Relaxed structures from a DFT study of Al in place of Hf paired with a vacancy of O at the 180° domain wall on (010) in polar orthorhombic (Pca21) HfO2

They can include metastable forms and reference structures, such as a clean host or a free molecule. Learned potentials proposed many of the starting structures, and made any amorphous part.

The defect with the wall at one place (AlHf55O111, charge +1), relaxed in r2SCAN+rVV10:
167
Lattice="5.0433 5.2312 0 -5.0433 5.2312 0 0.0001 0.0002 35.0619" pbc="T T T"
O -1.212 1.372 0.221
O -3.737 6.483 0.226
O 1.306 6.483 0.226
O -1.212 6.603 0.221
Hf 0.087 2.806 1.14
Hf -2.435 5.061 1.145
Hf 2.608 5.061 1.145
Hf 0.087 8.037 1.139
O -3.086 3.3 2.11
O 1.957 3.3 2.11
O -0.559 4.58 2.109
O -0.56 9.811 2.109
O -0.546 1.97 2.881
O -3.062 5.921 2.884
O 1.981 5.921 2.883
O -0.546 7.202 2.881
Hf 0.12 0.202 3.822
Hf 0.119 5.433 3.823
Hf -2.4 7.699 3.828
Hf 2.642 7.699 3.828
O -1.147 3.885 4.796
O -3.667 4.03 4.796
O 1.378 4.029 4.796
O -1.147 9.116 4.799
O -1.135 1.266 5.214
O -1.135 6.498 5.216
O 1.384 6.65 5.214
O -3.659 6.651 5.215
Hf 0.12 2.827 6.146
Hf 0.123 8.059 6.149
Hf -2.402 5.101 6.153
Hf 2.642 5.101 6.151
O -3.086 3.351 7.151
O 1.947 3.358 7.157
O -0.564 4.588 7.152
O -0.567 9.816 7.157
O -0.544 1.986 7.877
O -3.063 5.966 7.882
O 1.977 5.968 7.88
O -0.544 7.214 7.881
Hf 0.145 0.226 8.832
Hf -2.372 2.502 8.835
Hf 0.152 5.456 8.823
Hf -2.376 7.735 8.83
O -1.121 3.905 9.83
O -3.646 4.067 9.825
O 1.413 4.079 9.848
O -1.129 9.127 9.837
O -1.105 1.271 10.215
O -1.094 6.516 10.224
O -3.618 6.704 10.235
O 1.423 6.695 10.235
Hf 0.15 2.869 11.176
Hf -2.358 5.142 11.159
Hf 2.661 5.141 11.177
Hf 0.134 8.066 11.156
O -3.145 3.437 12.189
O -0.568 4.617 12.214
O -0.606 9.787 12.204
O 1.904 3.437 12.305
O -0.572 1.977 12.812
O -3.037 6.035 12.868
O 1.981 5.993 12.906
O -0.506 7.214 12.924
Hf -2.39 2.554 13.798
Hf -4.804 5.459 13.76
Hf 0.228 5.446 13.919
Hf -2.272 7.766 13.885
O -1.106 3.874 14.803
O -3.614 4.184 14.907
O -1.04 1.267 15.039
O -1.09 9.132 14.979
O 1.468 1.576 15.236
O -1.073 6.437 15.242
O 1.462 6.837 15.224
O 1.44 4.183 15.296
Hf -0.001 2.785 16.089
Hf -2.431 5.188 16.292
Hf 2.905 5.389 16.309
Hf 0.119 8.053 16.299
O -3.235 3.463 17.285
O -0.684 4.409 17.262
O -1.098 1.802 17.459
O -0.731 9.687 17.497
O 1.651 5.916 17.801
O -3.522 6.174 17.82
O -0.886 7.003 17.803
Al -4.846 5.293 18.914
Hf 0.049 5.295 18.899
Hf 2.564 7.604 18.859
Hf -2.411 7.497 19.108
O 1.337 3.857 19.654
O -3.8 4.011 19.801
O -1.221 3.683 19.861
O 3.953 6.245 19.958
O -1.237 8.839 20.023
O 1.364 6.523 20.248
O -1.183 6.305 20.256
O -3.688 6.48 20.347
Hf 0.077 2.684 21.215
Hf 2.688 4.986 21.188
Hf -2.487 4.941 21.261
Hf 0.113 7.938 21.256
O 1.899 3.239 22.129
O -0.578 4.474 22.147
O 1.939 8.433 22.164
O -0.563 9.736 22.195
O -0.651 1.835 22.867
O 1.923 5.831 22.907
O -0.625 7.104 22.926
O -3.116 5.831 22.963
Hf 0.055 0.112 23.934
Hf 0.053 5.335 23.885
Hf -2.476 7.614 23.897
Hf 2.568 7.582 23.923
O 1.273 3.806 24.814
O -1.249 3.918 24.804
O 1.272 9.025 24.817
O -1.253 9.158 24.822
O -1.222 6.427 25.262
O 3.825 6.433 25.265
O 1.297 6.529 25.265
O -3.744 6.552 25.273
Hf 0.01 2.753 26.217
Hf -2.51 5.002 26.212
Hf 2.527 4.998 26.221
Hf 0.001 7.968 26.212
O 0.653 9.756 27.146
O -1.861 3.238 27.153
O 0.658 4.524 27.155
O -1.864 8.465 27.158
O 0.661 1.909 27.933
O -1.863 5.861 27.928
O 3.181 5.864 27.928
O 0.664 7.138 27.929
Hf 0.006 0.141 28.894
Hf 0.004 5.374 28.9
Hf -2.519 7.636 28.904
Hf 2.526 7.638 28.901
O 1.269 3.828 29.836
O -1.256 3.963 29.835
O 3.788 3.963 29.834
O 1.269 9.059 29.834
O -1.248 1.349 30.263
O -3.772 6.444 30.266
O 1.272 6.446 30.265
O -1.247 6.579 30.264
Hf 0.008 2.771 31.216
Hf -2.513 5.035 31.222
Hf 2.532 5.035 31.221
Hf 0.008 8.003 31.217
O -1.85 3.268 32.171
O -4.376 4.548 32.169
O 0.667 4.549 32.169
O -1.85 8.499 32.171
O 0.684 1.941 32.946
O -1.842 5.886 32.947
O 3.201 5.886 32.947
O 0.684 7.172 32.946
Hf 0.036 0.178 33.9
Hf 0.036 5.409 33.9
Hf -2.486 7.662 33.906
Hf 2.557 7.662 33.906
O -1.188 3.867 34.833
O -3.707 3.985 34.828
O 1.337 3.985 34.828
O -1.188 9.098 34.833
